Relaxed structures from a DFT study of an O vacancy in amorphous Ga-Zn oxide (Ga:Zn = 1:2)

They can include metastable forms and reference structures, such as a clean host or a free molecule. Learned potentials proposed many of the starting structures, and made any amorphous part.

A periodic cell (Ga24O83Zn48, charge +2), relaxed in r2SCAN:
155
Lattice="12.6194 0 0 0 12.6194 0 0 0 12.6194" pbc="T T T"
O 11.556 12.191 0.048
O 3.214 0.161 0.077
O 8.646 12.141 0.19
Zn 2.008 1.704 0.313
O 3.253 3.192 0.337
Ga 2.561 11.041 0.336
Ga 10.091 0.632 0.41
O 6.853 9.518 0.429
Zn 11.856 10.342 0.42
Zn 3.475 7.62 0.695
O 11.852 3.884 0.857
O 2.264 5.923 1.016
Zn 7.574 7.779 1.038
Zn 8.516 10.383 0.983
O 9.521 8.603 1.072
Zn 4.819 0.717 1.211
Ga 5.267 9.886 1.194
O 1.668 8.46 1.262
Ga 6.127 3.798 1.424
Ga 3.244 4.532 1.599
O 11.675 6.954 1.594
O 4.99 5.194 1.832
O 0.91 1.484 1.873
Ga 0.973 6.889 1.89
O 10.47 1.567 2.01
Ga 12.085 2.541 2.102
O 4.559 8.495 2.149
O 5.275 11.558 2.094
O 5.407 2.256 2.207
Zn 11.141 5.122 2.19
O 11.864 9.896 2.245
O 2.226 11.104 2.154
O 7.591 3.876 2.528
Ga 10.767 8.447 2.452
Zn 1.118 9.607 2.741
O 7.579 7.041 2.795
O 8.181 10.393 2.939
Zn 1.476 0.092 2.987
O 7.961 0.747 3.124
Zn 6.909 11.831 3.162
O 3.169 4.114 3.432
O 12.209 3.718 3.526
Ga 7.998 5.399 3.457
Zn 7.068 2.328 3.607
O 9.83 5.378 3.598
Zn 3.938 11.502 3.555
Ga 9.638 1.144 3.679
Zn 4.098 2.427 3.676
Zn 4.804 5.539 3.745
O 0.953 6.367 3.661
O 3.295 0.705 3.754
Zn 8.045 8.602 3.756
Zn 4.494 8.6 4.07
O 10.106 8.721 4.146
Zn 9.668 10.774 4.138
O 10.665 12.354 4.179
Zn 1.357 4.372 4.284
Zn 10.596 3.927 4.61
O 0.79 9.061 4.669
O 6.593 5.271 4.791
O 3.51 10.121 4.8
O 1.114 12.008 4.838
O 9.303 2.48 4.928
O 6.415 8.82 4.864
O 5.972 11.822 5.016
O 5.707 2.227 5.055
O 4.389 6.892 5.065
Ga 1.086 7.157 5.333
Zn 2.243 0.949 5.461
O 1.596 2.742 5.545
Zn 11.485 8.998 5.516
Ga 1.843 10.376 5.506
Zn 11.908 12.312 5.587
Zn 6.29 7.024 5.744
Ga 6.793 10.356 5.795
O 8.619 10.553 5.812
Ga 5.429 0.656 6.008
O 1.863 5.483 6.003
Zn 6.143 3.824 6.137
O 12.118 7.372 6.379
O 11.141 3.99 6.49
O 11.277 10.608 6.647
O 3.709 0.629 6.732
Zn 12.611 2.748 6.696
Zn 3.418 6.521 6.737
Zn 2.61 3.804 6.832
Zn 9.348 3.157 6.883
O 2.032 8.028 6.914
O 12.179 0.922 6.988
Zn 11.262 5.796 7.095
O 4.492 3.651 7.316
O 7.643 4.03 7.321
O 1.743 10.767 7.33
O 7.261 7.154 7.392
Ga 9.526 10.577 7.409
O 6.534 10.101 7.574
O 6.152 0.681 7.772
Zn 3.028 11.997 8.125
Ga 7.892 5.61 8.232
Ga 0.584 7.743 8.164
Zn 2.938 9.191 8.231
Zn 12.582 10.92 8.165
O 1.282 3.142 8.32
O 9.725 5.757 8.32
Zn 10.931 0.618 8.386
Zn 7.969 0.817 8.439
Zn 4.417 1.947 8.366
O 9.347 12.096 8.385
O 9.616 2.1 8.533
O 4.127 6.45 8.471
Ga 7.324 8.681 8.457
O 12.598 6.067 8.628
O 9.122 9.174 8.584
Zn 5.766 11.488 8.612
Zn 5.049 4.824 8.851
O 12.182 9.137 8.877
O 4.021 10.513 8.991
Zn 1.309 1.506 9.402
Ga 0.805 4.606 9.376
O 3.177 0.805 9.473
O 12.545 12.467 9.457
O 1.877 8.211 9.634
O 6.695 5.593 9.727
Zn 10.519 8.599 9.823
Ga 10.536 5.355 9.944
O 4.836 3.152 10.041
O 6.302 8.601 9.974
Zn 3.092 6.777 10.121
O 11.87 4.104 10.216
O 7.618 1.595 10.336
Ga 9.273 2.468 10.317
O 2.26 5.021 10.359
O 5.884 11.645 10.515
O 9.211 4.237 10.651
Zn 0.679 9.252 10.716
Zn 4.995 9.866 10.706
O 10.307 6.921 10.8
Ga 6.042 7.043 10.896
Zn 4.259 0.154 10.993
Ga 6.177 2.493 11.13
Zn 3.372 3.803 11.193
Ga 0.104 12.48 11.307
O 0.775 1.632 11.363
Zn 7.846 5.082 11.543
O 10.367 1.757 11.582
O 4.332 7.116 11.571
O 11.579 9.163 11.574
Zn 7.225 12.466 11.614
O 1.163 10.948 11.731
Zn 11.896 3.02 11.788
O 5.674 1.052 12.118
O 7.288 6.708 12.171
O 6.657 3.766 12.313
O 4.003 10.01 12.406
Zn 10.77 7.604 12.474

A periodic cell (Ga24O83Zn48, charge +2), relaxed in HSE06:
155
Lattice="12.6194 0 0 0 12.6194 0 0 0 12.6194" pbc="T T T"
O 11.546 12.195 0.023
O 3.214 0.17 0.069
O 8.651 12.14 0.182
Zn 1.998 1.705 0.318
O 3.234 3.2 0.342
Ga 2.566 11.055 0.327
Ga 10.088 0.633 0.405
O 6.85 9.516 0.439
Zn 11.861 10.356 0.412
Zn 3.477 7.608 0.707
O 11.829 3.877 0.86
O 2.261 5.917 1.035
Zn 7.585 7.775 1.026
Zn 8.506 10.385 0.984
O 9.529 8.607 1.071
Zn 4.832 0.71 1.199
Ga 5.265 9.888 1.192
O 1.672 8.447 1.276
Ga 6.118 3.801 1.425
Ga 3.24 4.527 1.608
O 11.68 6.956 1.604
O 4.982 5.188 1.837
O 0.887 1.48 1.865
Ga 0.974 6.884 1.902
O 10.467 1.555 2.009
Ga 12.072 2.542 2.101
O 2.214 11.113 2.138
O 5.276 11.556 2.095
O 5.403 2.257 2.198
Zn 11.137 5.126 2.192
O 4.556 8.507 2.15
O 11.87 9.895 2.231
Ga 10.773 8.455 2.445
O 7.579 3.882 2.524
Zn 1.117 9.607 2.736
O 7.597 7.041 2.788
O 8.181 10.397 2.94
Zn 1.458 0.095 2.984
O 7.96 0.742 3.128
Zn 6.903 11.826 3.181
O 3.175 4.107 3.436
O 12.211 3.715 3.52
Ga 7.995 5.399 3.451
Zn 3.899 11.5 3.516
Zn 7.063 2.321 3.587
O 9.82 5.362 3.595
O 3.278 0.707 3.745
Ga 9.634 1.14 3.677
Zn 4.105 2.416 3.672
O 0.954 6.371 3.671
Zn 8.054 8.603 3.749
Zn 4.8 5.533 3.756
Zn 4.505 8.604 4.077
O 10.119 8.725 4.137
Zn 9.661 10.773 4.144
O 10.655 12.354 4.183
Zn 1.362 4.37 4.292
Zn 10.601 3.922 4.607
O 0.794 9.062 4.672
O 6.595 5.268 4.786
O 3.501 10.128 4.78
O 1.111 12.009 4.839
O 9.317 2.472 4.926
O 6.429 8.818 4.866
O 5.995 11.816 5.036
O 5.714 2.216 5.052
O 4.403 6.898 5.071
Ga 1.08 7.154 5.341
Zn 2.25 0.948 5.459
Zn 11.489 8.991 5.518
Ga 1.843 10.378 5.5
O 1.596 2.74 5.559
Zn 11.904 12.311 5.587
Zn 6.305 7.023 5.74
Ga 6.806 10.346 5.802
O 8.626 10.535 5.821
Ga 5.438 0.649 6.006
O 1.874 5.489 6.004
Zn 6.149 3.813 6.134
O 12.119 7.369 6.382
O 11.141 3.997 6.485
O 3.72 0.621 6.721
Zn 12.609 2.745 6.707
Zn 3.417 6.538 6.735
O 11.275 10.604 6.651
Zn 2.6 3.809 6.845
Zn 9.357 3.158 6.881
O 2.025 8.031 6.913
O 12.154 0.926 6.986
Zn 11.261 5.796 7.113
O 4.493 3.643 7.314
O 7.649 4.038 7.314
O 1.749 10.768 7.321
O 7.268 7.152 7.399
Ga 9.528 10.576 7.414
O 6.546 10.091 7.576
O 6.154 0.676 7.768
Zn 3.04 11.996 8.114
Ga 7.893 5.609 8.232
Ga 0.588 7.743 8.166
Zn 2.924 9.202 8.238
Zn 12.588 10.916 8.158
O 1.274 3.153 8.336
O 9.722 5.754 8.335
Zn 10.922 0.616 8.391
Zn 7.97 0.824 8.443
Zn 4.428 1.942 8.361
O 9.34 12.094 8.381
O 9.608 2.102 8.54
O 4.117 6.434 8.473
Ga 7.334 8.677 8.46
O 12.613 6.069 8.622
O 9.125 9.18 8.592
Zn 5.775 11.478 8.607
Zn 5.048 4.817 8.847
O 12.193 9.136 8.88
O 4.028 10.517 8.983
Zn 1.316 1.512 9.41
Ga 0.8 4.616 9.39
O 3.18 0.806 9.462
O 12.544 12.466 9.454
O 1.88 8.213 9.633
O 6.694 5.593 9.721
Zn 10.526 8.606 9.83
O 4.833 3.151 10.049
Ga 10.521 5.359 9.961
O 6.309 8.596 9.972
Zn 3.09 6.772 10.122
O 11.866 4.127 10.228
O 7.615 1.607 10.337
Ga 9.268 2.474 10.318
O 2.248 5.023 10.377
O 5.89 11.647 10.507
O 9.208 4.236 10.665
Zn 0.684 9.253 10.719
Zn 5.007 9.871 10.702
O 10.321 6.926 10.805
Ga 6.042 7.044 10.892
Zn 4.26 0.149 10.986
Ga 6.171 2.492 11.132
Zn 3.374 3.811 11.2
Ga 0.103 12.483 11.297
O 0.77 1.63 11.362
Zn 7.824 5.07 11.543
O 10.355 1.762 11.583
O 4.335 7.122 11.567
O 11.588 9.164 11.576
Zn 7.232 12.473 11.602
O 1.164 10.957 11.731
Zn 11.883 3.024 11.787
O 5.676 1.048 12.107
O 7.289 6.708 12.158
O 6.642 3.76 12.317
O 4.011 10.033 12.404
Zn 10.783 7.612 12.477

A periodic cell (Ga24O83Zn48, charge +2), relaxed in r2SCAN:
155
Lattice="12.6194 0 0 0 12.6194 0 0 0 12.6194" pbc="T T T"
O 11.535 12.144 0.03
O 3.214 0.12 0.113
O 8.635 12.106 0.186
Zn 2.03 1.714 0.336
O 3.25 3.206 0.279
Ga 10.083 0.6 0.4
Zn 11.874 10.308 0.416
Ga 2.552 11.01 0.389
O 6.84 9.461 0.485
Zn 3.385 7.688 0.562
O 11.878 3.852 0.843
O 2.271 5.974 0.965
Zn 7.641 7.742 1.027
Zn 8.496 10.368 0.998
O 9.496 8.535 1.097
Zn 4.822 0.687 1.229
O 1.654 8.5 1.272
Ga 5.266 9.797 1.281
Ga 6.104 3.779 1.439
Ga 3.195 4.54 1.581
O 11.688 6.943 1.569
O 0.841 1.389 1.808
O 4.952 5.179 1.755
Ga 0.986 6.902 1.882
O 10.439 1.55 1.993
Ga 12.071 2.503 2.089
O 5.263 11.49 2.131
O 5.397 2.231 2.214
Zn 11.181 5.095 2.161
O 11.818 9.874 2.249
O 2.219 11.094 2.206
O 4.605 8.352 2.269
Ga 10.765 8.397 2.465
O 7.549 3.887 2.569
O 7.343 6.984 2.834
Zn 1.07 9.625 2.767
O 8.173 10.369 2.946
Zn 1.465 0.112 3.013
Zn 5.322 6.55 3.045
O 7.934 0.739 3.124
O 2.846 3.844 3.209
Zn 6.9 11.814 3.196
O 12.148 3.679 3.516
Ga 8.031 5.36 3.538
O 9.854 5.436 3.536
Zn 7.038 2.319 3.628
O 0.887 6.38 3.641
Zn 3.914 11.542 3.573
Ga 9.612 1.152 3.67
Zn 4.065 2.47 3.657
O 3.275 0.718 3.778
Zn 8.016 8.58 3.762
O 10.065 8.677 4.145
Zn 9.669 10.764 4.128
O 10.639 12.362 4.182
Zn 1.308 4.336 4.255
Zn 4.45 8.736 4.281
Zn 10.555 3.951 4.597
O 0.764 9.077 4.675
O 9.265 2.501 4.911
O 4.526 6.906 4.916
O 6.436 8.859 4.908
O 3.477 10.224 4.885
O 1.073 12.036 4.859
O 6.902 5.306 5.002
O 5.985 11.832 5.048
O 5.675 2.241 5.063
Ga 1.073 7.143 5.317
Zn 2.232 0.969 5.482
Zn 11.453 8.985 5.525
Ga 1.774 10.411 5.53
O 1.545 2.739 5.578
Zn 11.865 12.338 5.605
Zn 6.335 7.008 5.781
Ga 6.831 10.39 5.842
O 8.652 10.565 5.823
O 1.89 5.478 5.937
Ga 5.412 0.671 6.022
Zn 6.154 3.858 6.114
O 12.112 7.364 6.372
O 11.099 3.997 6.477
Zn 3.493 6.491 6.56
O 3.693 0.619 6.749
Zn 12.568 2.751 6.718
O 11.286 10.603 6.651
Zn 2.596 3.804 6.822
Zn 9.308 3.171 6.898
O 2.056 8.006 6.866
O 12.149 0.923 7.018
Zn 11.249 5.794 7.109
O 4.477 3.638 7.299
O 7.589 3.959 7.443
O 7.281 7.162 7.447
Ga 9.542 10.583 7.429
O 1.731 10.758 7.356
O 6.578 10.121 7.619
O 6.136 0.66 7.792
Ga 0.606 7.736 8.137
Zn 3.034 11.976 8.142
Ga 7.88 5.591 8.248
Zn 2.963 9.168 8.175
Zn 12.574 10.914 8.186
O 1.257 3.134 8.331
O 9.718 5.726 8.337
O 4.177 6.454 8.328
Zn 10.922 0.615 8.43
Zn 7.958 0.82 8.436
Zn 4.415 1.945 8.368
O 9.339 12.094 8.407
O 9.609 2.099 8.546
Ga 7.357 8.687 8.495
O 12.611 6.065 8.604
O 9.156 9.173 8.596
Zn 5.756 11.474 8.663
Zn 5.064 4.818 8.804
O 12.194 9.117 8.877
O 4.02 10.47 9.005
Zn 1.305 1.497 9.406
Ga 0.811 4.614 9.373
O 3.174 0.791 9.485
O 12.545 12.448 9.477
O 1.895 8.204 9.592
O 6.681 5.59 9.755
Zn 10.54 8.574 9.828
O 4.859 3.145 10.021
Ga 10.516 5.336 9.968
Zn 3.153 6.776 9.982
O 6.369 8.614 10.033
Ga 9.254 2.443 10.33
O 11.89 4.138 10.252
O 2.321 5.036 10.269
O 7.608 1.554 10.353
O 5.834 11.588 10.574
O 9.211 4.21 10.686
Zn 0.702 9.236 10.696
O 10.253 6.909 10.813
Zn 4.957 9.802 10.751
Ga 6.059 7.039 10.903
Zn 4.231 0.142 11.012
Ga 6.165 2.468 11.137
Zn 3.376 3.8 11.148
Ga 0.119 12.462 11.327
O 0.789 1.609 11.371
O 4.317 7.224 11.477
O 10.372 1.724 11.572
Zn 7.822 5.04 11.556
O 11.61 9.113 11.58
Zn 7.199 12.441 11.624
Zn 11.905 2.983 11.776
O 1.172 10.919 11.757
O 5.652 1.029 12.125
O 6.691 3.693 12.345
O 7.188 6.612 12.258
Zn 10.8 7.563 12.474
O 3.97 9.894 12.516

A periodic cell (Ga24O83Zn48, charge +2), relaxed in HSE06:
155
Lattice="12.6194 0 0 0 12.6194 0 0 0 12.6194" pbc="T T T"
O 11.53 12.148 0.008
O 3.215 0.126 0.102
O 8.64 12.104 0.177
Zn 2.019 1.713 0.337
O 3.232 3.212 0.285
Ga 10.083 0.598 0.395
Zn 11.883 10.322 0.408
Ga 2.557 11.021 0.379
O 6.835 9.46 0.495
Zn 3.388 7.668 0.574
O 11.843 3.845 0.841
O 2.265 5.966 0.98
Zn 7.642 7.739 1.019
Zn 8.486 10.368 0.999
O 9.5 8.534 1.102
Zn 4.834 0.681 1.217
O 1.663 8.487 1.286
Ga 5.262 9.796 1.28
Ga 6.093 3.783 1.444
Ga 3.19 4.535 1.589
O 11.693 6.947 1.579
O 0.824 1.398 1.806
O 4.944 5.178 1.766
Ga 0.988 6.899 1.892
O 10.438 1.534 1.993
Ga 12.055 2.507 2.085
O 5.261 11.485 2.133
O 5.394 2.231 2.207
Zn 11.175 5.101 2.163
O 11.825 9.873 2.235
O 2.205 11.103 2.189
O 4.611 8.354 2.269
Ga 10.771 8.406 2.46
O 7.537 3.892 2.565
O 7.348 6.983 2.83
Zn 1.071 9.623 2.763
O 8.172 10.371 2.946
Zn 1.448 0.116 3.007
O 7.933 0.732 3.131
Zn 5.326 6.547 3.059
O 2.853 3.844 3.216
Zn 6.894 11.807 3.214
O 12.149 3.682 3.506
Ga 8.028 5.359 3.534
O 9.843 5.424 3.535
Zn 3.878 11.541 3.541
Zn 7.034 2.312 3.61
O 0.893 6.388 3.649
Ga 9.608 1.147 3.67
Zn 4.065 2.46 3.65
O 3.258 0.719 3.767
Zn 8.023 8.582 3.756
O 10.077 8.682 4.137
Zn 9.661 10.764 4.136
O 10.627 12.361 4.19
Zn 1.315 4.332 4.258
Zn 4.466 8.74 4.284
Zn 10.562 3.947 4.594
O 0.766 9.081 4.678
O 9.277 2.496 4.906
O 4.539 6.918 4.931
O 6.451 8.859 4.911
O 3.465 10.222 4.858
O 1.07 12.037 4.858
O 6.898 5.308 4.992
O 5.685 2.23 5.061
O 6.005 11.826 5.068
Ga 1.071 7.138 5.326
Zn 2.238 0.968 5.478
Zn 11.46 8.978 5.527
Ga 1.774 10.413 5.522
O 1.544 2.736 5.59
Zn 11.863 12.336 5.605
Zn 6.354 7.011 5.781
Ga 6.843 10.381 5.85
O 8.659 10.547 5.832
O 1.9 5.482 5.937
Ga 5.422 0.666 6.022
Zn 6.158 3.852 6.107
O 12.115 7.36 6.373
O 11.098 4.005 6.474
Zn 3.492 6.503 6.564
O 3.705 0.611 6.737
Zn 12.566 2.75 6.727
O 11.283 10.598 6.658
Zn 2.587 3.808 6.83
Zn 9.317 3.174 6.897
O 2.05 8.008 6.864
O 12.123 0.928 7.015
Zn 11.249 5.795 7.127
O 4.476 3.631 7.298
O 1.736 10.758 7.345
O 7.595 3.971 7.43
Ga 9.544 10.581 7.436
O 7.289 7.162 7.457
O 6.591 10.113 7.621
O 6.137 0.658 7.79
Ga 0.614 7.734 8.136
Zn 3.044 11.976 8.129
Ga 7.882 5.59 8.249
Zn 2.951 9.177 8.181
Zn 12.58 10.907 8.179
O 1.253 3.144 8.344
O 4.168 6.441 8.335
Zn 10.911 0.613 8.433
Zn 7.958 0.829 8.439
Zn 4.425 1.941 8.363
O 9.716 5.721 8.356
O 9.329 12.093 8.402
Ga 7.366 8.685 8.5
O 9.598 2.101 8.553
O 0.011 6.064 8.595
O 9.159 9.18 8.607
Zn 5.764 11.466 8.657
Zn 5.063 4.812 8.8
O 12.206 9.112 8.879
O 4.026 10.479 8.995
Zn 1.311 1.502 9.411
Ga 0.808 4.621 9.384
O 3.175 0.792 9.473
O 12.542 12.443 9.473
O 1.901 8.206 9.591
O 6.681 5.587 9.749
Zn 10.547 8.579 9.834
O 4.854 3.144 10.03
Ga 10.505 5.335 9.986
Zn 3.148 6.771 9.989
O 6.369 8.609 10.027
Ga 9.249 2.448 10.334
O 11.888 4.153 10.258
O 2.306 5.037 10.293
O 7.603 1.569 10.356
O 5.84 11.592 10.567
O 9.213 4.207 10.707
Zn 0.705 9.232 10.698
Zn 4.972 9.809 10.748
O 10.279 6.91 10.816
Ga 6.06 7.037 10.895
Zn 4.233 0.139 11.003
Ga 6.159 2.47 11.14
Zn 3.379 3.808 11.156
Ga 0.117 12.464 11.315
O 0.783 1.606 11.366
O 4.325 7.213 11.48
O 10.361 1.725 11.572
Zn 7.805 5.029 11.558
O 11.616 9.115 11.584
Zn 7.207 12.451 11.611
Zn 11.893 2.987 11.771
O 1.173 10.926 11.756
O 5.654 1.027 12.115
O 7.213 6.63 12.229
O 6.663 3.699 12.347
Zn 10.806 7.573 12.479
O 3.975 9.909 12.515

A periodic cell (Ga24O83Zn48, charge +2), relaxed in r2SCAN:
155
Lattice="12.6194 0 0 0 12.6194 0 0 0 12.6194" pbc="T T T"
O 11.521 12.15 0.022
O 3.209 0.123 0.113
O 8.62 12.114 0.176
Zn 2.009 1.699 0.344
O 3.223 3.199 0.283
Ga 10.07 0.606 0.392
Zn 11.872 10.314 0.407
Ga 2.547 11.013 0.384
O 6.834 9.461 0.472
Zn 3.389 7.695 0.608
O 11.873 3.846 0.836
O 2.251 5.974 0.949
Zn 7.647 7.747 1.019
Zn 8.489 10.376 0.991
O 9.495 8.546 1.088
Zn 4.817 0.684 1.226
O 1.66 8.503 1.297
Ga 5.267 9.803 1.277
Ga 6.082 3.768 1.433
Ga 3.177 4.543 1.573
O 11.684 6.948 1.566
O 4.937 5.178 1.742
O 0.824 1.382 1.815
Ga 0.979 6.905 1.887
O 10.419 1.554 1.988
Ga 12.054 2.499 2.086
Zn 11.181 5.096 2.149
O 5.255 11.49 2.129
O 5.378 2.227 2.219
O 11.816 9.883 2.239
O 2.214 11.101 2.197
O 4.612 8.349 2.262
Ga 10.763 8.407 2.457
O 7.529 3.883 2.559
O 7.34 6.981 2.822
Zn 1.065 9.641 2.78
O 8.159 10.373 2.937
Zn 1.446 0.109 3.028
Zn 5.327 6.541 3.032
O 7.916 0.746 3.14
O 2.838 3.852 3.205
Zn 6.886 11.817 3.2
O 12.136 3.678 3.51
Ga 8.027 5.355 3.524
O 9.848 5.436 3.516
Zn 7.014 2.325 3.638
O 0.886 6.368 3.641
Zn 3.885 11.531 3.562
Ga 9.599 1.156 3.673
Zn 4.034 2.462 3.659
O 3.266 0.709 3.798
Zn 8.015 8.581 3.751
O 10.055 8.681 4.134
Zn 9.659 10.769 4.121
Zn 1.293 4.326 4.247
O 10.629 12.366 4.176
Zn 4.45 8.727 4.278
Zn 10.547 3.966 4.595
O 0.748 9.069 4.668
O 1.071 11.999 4.842
O 9.256 2.514 4.906
O 4.541 6.89 4.903
O 6.436 8.852 4.902
O 3.468 10.204 4.87
O 6.913 5.301 4.999
O 5.652 2.252 5.081
O 5.972 11.829 5.05
Ga 1.056 7.148 5.313
Zn 2.213 0.92 5.511
Zn 11.442 8.984 5.522
O 1.534 2.71 5.561
Ga 1.78 10.363 5.571
Zn 11.875 12.304 5.59
Zn 6.355 7.006 5.766
Ga 6.825 10.387 5.837
O 8.642 10.566 5.813
O 1.874 5.466 5.938
Ga 5.393 0.665 6.023
Zn 6.147 3.864 6.123
O 12.106 7.37 6.368
O 11.092 4.011 6.474
Zn 3.472 6.463 6.501
O 11.264 10.593 6.648
Zn 12.542 2.735 6.688
O 3.688 0.624 6.782
Zn 2.559 3.775 6.812
O 2.063 8.043 6.831
Zn 9.305 3.17 6.889
O 12.112 0.916 6.992
Zn 11.257 5.807 7.123
O 4.441 3.738 7.319
O 1.674 10.822 7.335
O 7.585 3.953 7.443
Ga 9.528 10.578 7.424
O 7.263 7.15 7.455
O 6.59 10.109 7.614
O 6.128 0.652 7.788
Ga 0.655 7.771 8.131
Zn 12.569 10.915 8.177
Zn 3.037 11.861 8.158
O 1.224 3.101 8.312
Ga 7.868 5.577 8.253
O 9.709 5.733 8.34
O 4.106 6.694 8.325
Zn 3.345 8.733 8.26
Zn 10.904 0.601 8.413
Zn 7.946 0.815 8.424
Zn 4.383 1.947 8.354
O 9.319 12.084 8.41
O 9.599 2.094 8.535
Ga 7.36 8.678 8.501
O 0.033 6.081 8.582
O 9.157 9.162 8.594
Zn 5.741 11.457 8.645
Zn 4.975 4.937 8.791
O 12.209 9.118 8.879
O 4.045 10.347 8.958
Ga 0.8 4.599 9.333
Zn 1.294 1.452 9.373
O 3.158 0.733 9.469
O 12.52 12.455 9.475
O 1.906 8.171 9.621
O 6.611 5.596 9.734
Zn 10.555 8.572 9.818
O 4.845 3.128 9.987
Ga 10.5 5.342 9.972
O 6.358 8.61 10.034
Zn 3.072 6.729 10.139
O 2.379 4.947 10.166
O 7.602 1.55 10.346
Ga 9.247 2.44 10.317
O 11.891 4.165 10.257
O 5.812 11.6 10.556
O 9.178 4.213 10.654
Zn 0.717 9.259 10.674
O 10.247 6.915 10.814
Zn 4.958 9.818 10.755
Ga 6.052 7.042 10.915
Zn 4.215 0.156 11.009
Ga 6.153 2.466 11.109
Zn 3.374 3.72 11.14
Ga 0.105 12.469 11.32
O 0.788 1.612 11.361
O 4.32 7.191 11.526
O 10.362 1.74 11.57
Zn 7.806 5.024 11.563
O 11.622 9.116 11.572
Zn 7.185 12.446 11.609
Zn 11.912 2.981 11.764
O 1.168 10.93 11.75
O 5.641 1.037 12.117
O 7.211 6.618 12.242
O 6.651 3.696 12.329
Zn 10.806 7.575 12.469
O 3.967 9.895 12.513

A periodic cell (Ga24O83Zn48, charge +2), relaxed in HSE06:
155
Lattice="12.6194 0 0 0 12.6194 0 0 0 12.6194" pbc="T T T"
O 11.515 12.156 0.001
O 3.209 0.129 0.104
O 8.625 12.112 0.169
Zn 1.999 1.7 0.342
O 3.206 3.205 0.286
Ga 10.068 0.606 0.387
Zn 11.88 10.329 0.399
Ga 2.551 11.023 0.375
O 6.83 9.459 0.481
Zn 3.393 7.681 0.619
O 11.846 3.841 0.835
O 2.247 5.97 0.964
Zn 7.649 7.743 1.01
Zn 8.479 10.376 0.991
O 9.497 8.544 1.091
Zn 4.828 0.678 1.214
O 1.667 8.491 1.311
Ga 5.263 9.803 1.276
Ga 6.071 3.773 1.436
Ga 3.172 4.539 1.579
O 11.689 6.951 1.576
O 0.81 1.391 1.812
O 4.929 5.176 1.751
Ga 0.981 6.903 1.898
O 10.418 1.541 1.988
Ga 12.041 2.502 2.082
O 5.253 11.486 2.131
O 5.374 2.228 2.211
Zn 11.177 5.101 2.151
O 11.821 9.88 2.225
O 2.2 11.11 2.181
O 4.618 8.354 2.263
Ga 10.767 8.414 2.451
O 7.515 3.889 2.556
O 7.344 6.981 2.819
Zn 1.064 9.64 2.777
O 8.159 10.375 2.938
Zn 1.434 0.116 3.019
Zn 5.331 6.542 3.04
O 7.914 0.74 3.143
O 2.844 3.851 3.209
Zn 6.882 11.812 3.216
O 12.137 3.681 3.5
Ga 8.023 5.353 3.52
O 9.837 5.422 3.514
Zn 3.852 11.53 3.531
Zn 7.008 2.317 3.618
Ga 9.595 1.152 3.67
Zn 4.036 2.454 3.652
O 0.892 6.377 3.65
Zn 8.022 8.584 3.745
O 3.253 0.71 3.788
O 10.066 8.685 4.126
Zn 9.651 10.769 4.128
Zn 1.3 4.323 4.25
O 10.617 12.366 4.182
Zn 4.466 8.732 4.282
Zn 10.554 3.96 4.591
O 0.752 9.072 4.672
O 3.458 10.205 4.845
O 1.066 12.006 4.837
O 9.269 2.507 4.902
O 4.553 6.902 4.916
O 6.45 8.852 4.907
O 6.911 5.303 4.991
O 5.661 2.241 5.08
O 5.993 11.823 5.069
Ga 1.052 7.146 5.322
Zn 2.221 0.92 5.507
Zn 11.447 8.977 5.525
O 1.535 2.707 5.573
Ga 1.78 10.373 5.558
Zn 11.871 12.305 5.589
Zn 6.374 7.008 5.766
Ga 6.837 10.379 5.845
O 8.649 10.549 5.823
O 1.881 5.47 5.938
Ga 5.402 0.66 6.023
Zn 6.152 3.857 6.117
O 12.107 7.367 6.371
O 11.094 4.016 6.47
Zn 3.469 6.475 6.501
Zn 12.542 2.732 6.697
O 11.261 10.59 6.652
O 3.7 0.615 6.772
Zn 2.549 3.782 6.821
O 2.057 8.038 6.835
Zn 9.315 3.171 6.886
O 12.086 0.921 6.989
Zn 11.256 5.806 7.137
O 4.44 3.731 7.32
O 1.676 10.827 7.318
O 7.592 3.963 7.43
Ga 9.53 10.577 7.431
O 7.27 7.149 7.465
O 6.601 10.1 7.617
O 6.131 0.646 7.786
Ga 0.66 7.768 8.136
Zn 3.045 11.855 8.147
Zn 12.578 10.909 8.167
O 1.22 3.111 8.325
Ga 7.87 5.576 8.254
O 4.101 6.687 8.332
Zn 3.34 8.728 8.271
Zn 10.894 0.599 8.417
Zn 7.947 0.823 8.429
Zn 4.391 1.942 8.351
O 9.707 5.73 8.354
O 9.312 12.082 8.407
O 9.59 2.094 8.541
Ga 7.37 8.675 8.506
O 0.045 6.08 8.576
O 9.159 9.169 8.603
Zn 5.75 11.447 8.643
Zn 4.976 4.933 8.785
O 12.22 9.116 8.882
O 4.052 10.347 8.951
Ga 0.794 4.605 9.345
Zn 1.299 1.454 9.377
O 3.16 0.731 9.458
O 12.518 12.453 9.47
O 1.907 8.169 9.624
O 6.611 5.596 9.728
Zn 10.561 8.578 9.826
O 4.842 3.125 9.997
Ga 10.488 5.344 9.987
O 6.364 8.604 10.033
Zn 3.067 6.725 10.145
O 2.359 4.951 10.192
O 7.6 1.563 10.349
Ga 9.242 2.445 10.318
O 11.885 4.179 10.262
O 5.816 11.601 10.551
O 9.175 4.212 10.666
Zn 0.717 9.259 10.677
O 10.268 6.917 10.818
Zn 4.972 9.821 10.754
Ga 6.053 7.039 10.909
Zn 4.217 0.152 11.001
Ga 6.149 2.466 11.112
Zn 3.377 3.728 11.144
Ga 0.103 12.471 11.309
O 0.781 1.61 11.356
O 4.325 7.187 11.525
O 10.35 1.744 11.571
Zn 7.789 5.013 11.568
O 11.626 9.12 11.575
Zn 7.194 12.454 11.598
Zn 11.9 2.986 11.761
O 1.168 10.939 11.75
O 5.644 1.032 12.108
O 7.224 6.626 12.222
O 6.632 3.695 12.334
Zn 10.814 7.585 12.473
O 3.971 9.909 12.513
